Relaxed structures: I4/mmm Sr2TiO4(001) on F-43m InP(100)

5 cells of Sr2TiO4(001) on 4 of InP(100), with [120] along [01-1]; the film is strained by −4.1% and −4.1% in the plane and +3.0% along its normal. The learned potential PET-MAD placed the film on the substrate, for up to three pairs of terminations. DFT then relaxed up to 6 Å on each side of the interface, with the rest of the substrate held and the rest of the film rigid, and the same atoms of each slab alone.

The strained slab of I4/mmm Sr2TiO4(001) alone (60 O, 30 Sr and 15 Ti atoms), relaxed in r2SCAN+rVV10:
105
Lattice="0 8.3241 0 -8.3241 0 0 0 0 30.24" pbc="T T F"
O -3.708 1.217 6.633
O -0.379 2.882 6.633
O -5.373 4.547 6.633
O -2.043 6.212 6.633
O -7.038 7.876 6.633
Sr -1.209 0.388 6.757
Sr -6.204 2.053 6.757
Sr -2.874 3.717 6.757
Sr -7.869 5.382 6.757
Sr -4.539 7.047 6.757
O -5.373 0.384 8.644
O -7.872 1.216 8.644
Ti -3.707 1.219 8.632
O -2.043 2.048 8.644
O -4.542 2.881 8.644
Ti -0.378 2.884 8.632
O -7.037 3.713 8.644
Ti -5.372 4.548 8.632
O -1.212 4.546 8.644
O -3.708 5.378 8.644
O -6.207 6.211 8.644
Ti -2.042 6.213 8.632
O -0.378 7.043 8.644
Ti -7.037 7.878 8.632
O -2.877 7.876 8.644
Sr -1.209 0.387 10.565
Sr -6.204 2.052 10.565
Sr -2.874 3.716 10.565
Sr -7.869 5.381 10.565
Sr -4.539 7.046 10.565
O -3.708 1.218 10.687
O -0.379 2.883 10.687
O -5.373 4.548 10.687
O -2.044 6.212 10.687
O -7.038 7.877 10.687
O -1.21 0.386 13.076
O -6.204 2.05 13.076
O -2.875 3.715 13.076
O -7.869 5.38 13.076
O -4.539 7.045 13.076
Sr -3.705 1.219 13.2
Sr -0.376 2.884 13.2
Sr -5.37 4.549 13.2
Sr -2.041 6.214 13.2
Sr -7.035 7.879 13.2
O -5.373 0.385 15.12
Ti -1.208 0.386 15.119
O -7.869 1.218 15.121
O -2.044 2.05 15.12
Ti -6.203 2.051 15.119
O -4.539 2.882 15.121
O -7.038 3.715 15.12
Ti -2.873 3.716 15.119
O -1.209 4.547 15.121
Ti -7.867 5.381 15.119
O -3.709 5.38 15.12
O -6.204 6.212 15.121
Ti -4.538 7.046 15.119
O -0.379 7.044 15.12
O -2.874 7.877 15.121
Sr -3.706 1.219 17.039
Sr -0.376 2.884 17.039
Sr -5.371 4.549 17.039
Sr -2.041 6.214 17.039
Sr -7.035 7.879 17.039
O -1.21 0.387 17.166
O -6.204 2.052 17.166
O -2.874 3.716 17.166
O -7.869 5.381 17.166
O -4.539 7.046 17.166
O -3.71 1.217 19.552
O -0.381 2.882 19.552
O -5.375 4.547 19.552
O -2.045 6.212 19.552
O -7.04 7.877 19.552
Sr -1.209 0.388 19.674
Sr -6.203 2.052 19.674
Sr -2.873 3.717 19.674
Sr -7.868 5.382 19.674
Sr -4.538 7.047 19.674
O -5.374 0.383 21.595
O -7.876 1.215 21.597
Ti -3.707 1.219 21.608
O -2.045 2.048 21.595
O -4.546 2.879 21.597
Ti -0.378 2.884 21.608
O -7.039 3.713 21.595
Ti -5.372 4.548 21.608
O -1.217 4.544 21.597
O -3.71 5.377 21.595
O -6.211 6.209 21.597
Ti -2.042 6.213 21.608
O -0.38 7.042 21.595
Ti -7.037 7.878 21.608
O -2.881 7.874 21.597
Sr -1.208 0.389 23.481
Sr -6.202 2.054 23.481
Sr -2.873 3.718 23.481
Sr -7.867 5.383 23.481
Sr -4.538 7.048 23.481
O -3.711 1.216 23.607
O -0.381 2.881 23.607
O -5.375 4.546 23.607
O -2.046 6.211 23.607
O -7.04 7.875 23.607

The interface (32 In, 60 O, 32 P, 30 Sr and 15 Ti atoms), relaxed in r2SCAN+rVV10:
169
Lattice="0 8.3241 0 -8.3241 0 0 0 0 57.6" pbc="T T F"
P -4.158 2.026 6.963
P -8.32 6.188 6.963
In -5.768 2.087 8.785
In -2.56 2.091 8.796
In -1.606 6.25 8.785
In -6.722 6.253 8.796
P -6.248 0.008 10.197
P -2.081 0.005 10.194
P -6.243 4.167 10.194
P -2.086 4.17 10.197
In -0.003 0.025 11.692
In -0.002 4.137 11.688
In -4.165 4.187 11.692
In -4.164 8.3 11.688
P -4.162 2.081 13.156
P 0 2.081 13.156
P -4.162 6.243 13.156
P 0 6.243 13.156
In -6.243 2.081 14.628
In -2.081 2.081 14.628
In -6.243 6.243 14.628
In -2.081 6.243 14.628
P -6.243 0 16.099
P -2.081 0 16.099
P -6.243 4.162 16.099
P -2.081 4.162 16.099
In -4.162 0 17.571
In 0 0 17.571
In -4.162 4.162 17.571
In 0 4.162 17.571
P -4.162 2.081 19.042
P 0 2.081 19.042
P -4.162 6.243 19.042
P 0 6.243 19.042
In -6.243 2.081 20.514
In -2.081 2.081 20.514
In -6.243 6.243 20.514
In -2.081 6.243 20.514
P -6.243 0 21.985
P -2.081 0 21.985
P -6.243 4.162 21.985
P -2.081 4.162 21.985
In -4.162 0 23.457
In 0 0 23.457
In -4.162 4.162 23.457
In 0 4.162 23.457
P -4.162 2.081 24.928
P 0 2.081 24.928
P -4.162 6.243 24.928
P 0 6.243 24.928
In -6.258 2.078 26.432
In -2.065 2.056 26.352
In -6.264 6.227 26.443
In -2.072 6.225 26.389
P -2.032 0.015 27.817
P -1.983 4.097 27.82
P -6.434 0.01 27.952
P -6.366 4.127 27.975
In -4.128 4.548 29.041
In -4.206 7.954 29.027
In -0.145 4.42 29.641
In -0.185 7.861 29.609
P -3.565 6.275 30.677
P -1.094 1.862 30.892
O -0.835 1.766 32.505
Sr -1.819 7.393 33.13
O -4.338 0.057 33.201
Sr -6.77 0.812 33.185
Sr -3.447 2.501 33.2
O -5.895 3.296 33.186
Sr -0.091 4.174 33.238
O -2.558 4.91 33.248
Sr -5.136 5.807 33.197
O -7.601 6.617 33.188
O -0.141 0.028 35.001
O -2.553 0.839 35.002
O -7.65 2.44 35.04
Ti -5.957 3.304 35.116
O -1.749 3.259 35.139
Ti -2.609 4.954 35.128
Ti -7.615 6.668 35.108
Ti -4.257 8.319 35.086
O -4.289 4.138 35.219
O -6.8 4.974 35.195
O -0.949 5.817 35.229
O -3.436 6.639 35.156
O -5.935 7.486 35.205
O -5.104 1.654 35.253
Ti -0.943 1.632 35.477
Sr -6.67 0.773 37.12
Sr -3.535 2.515 37.121
Sr -0.08 4.236 37.117
Sr -5.112 5.815 37.077
Sr -1.824 7.377 37.117
O -6.007 3.297 37.249
O -7.625 6.701 37.241
O -4.208 8.32 37.248
O -0.936 1.601 37.286
O -2.604 4.938 37.262
O -6.775 0.811 39.626
O -3.446 2.476 39.626
O -0.116 4.141 39.626
O -5.111 5.806 39.626
O -1.781 7.471 39.626
Sr -0.947 1.645 39.75
Sr -5.941 3.31 39.75
Sr -2.612 4.974 39.75
Sr -7.606 6.639 39.75
Sr -4.277 8.304 39.75
Ti -6.774 0.812 41.669
O -2.615 0.811 41.669
O -5.11 1.643 41.671
O -7.609 2.475 41.669
Ti -3.444 2.477 41.669
O -1.78 3.308 41.671
O -4.28 4.14 41.669
Ti -0.114 4.141 41.669
O -6.775 4.973 41.671
Ti -5.109 5.806 41.669
O -0.95 5.805 41.669
O -3.445 6.638 41.671
O -5.944 7.47 41.669
Ti -1.779 7.471 41.669
O -0.116 8.302 41.671
Sr -0.947 1.645 43.588
Sr -5.942 3.31 43.588
Sr -2.612 4.974 43.588
Sr -7.607 6.639 43.588
Sr -4.277 8.304 43.588
O -6.775 0.812 43.715
O -3.446 2.477 43.715
O -0.116 4.142 43.715
O -5.11 5.807 43.715
O -1.781 7.472 43.715
O -0.952 1.643 46.102
O -5.946 3.308 46.102
O -2.616 4.973 46.102
O -7.611 6.637 46.102
O -4.281 8.302 46.102
Sr -6.774 0.813 46.223
Sr -3.445 2.478 46.223
Sr -0.115 4.143 46.223
Sr -5.109 5.808 46.223
Sr -1.78 7.472 46.223
O -2.616 0.808 48.145
O -5.117 1.64 48.147
O -7.61 2.473 48.145
O -1.788 3.305 48.147
O -4.281 4.138 48.145
O -6.782 4.97 48.147
O -0.951 5.803 48.145
O -3.453 6.635 48.147
O -5.946 7.468 48.145
O -0.123 8.3 48.147
Ti -0.949 1.644 48.158
Ti -5.943 3.309 48.158
Ti -2.614 4.974 48.158
Ti -7.608 6.639 48.158
Ti -4.278 8.303 48.158
Sr -6.774 0.814 50.031
Sr -3.444 2.479 50.031
Sr -0.114 4.144 50.031
Sr -5.109 5.809 50.031
Sr -1.779 7.473 50.031
O -0.952 1.642 50.157
O -5.947 3.306 50.157
O -2.617 4.971 50.157
O -7.611 6.636 50.157
O -4.282 8.301 50.157
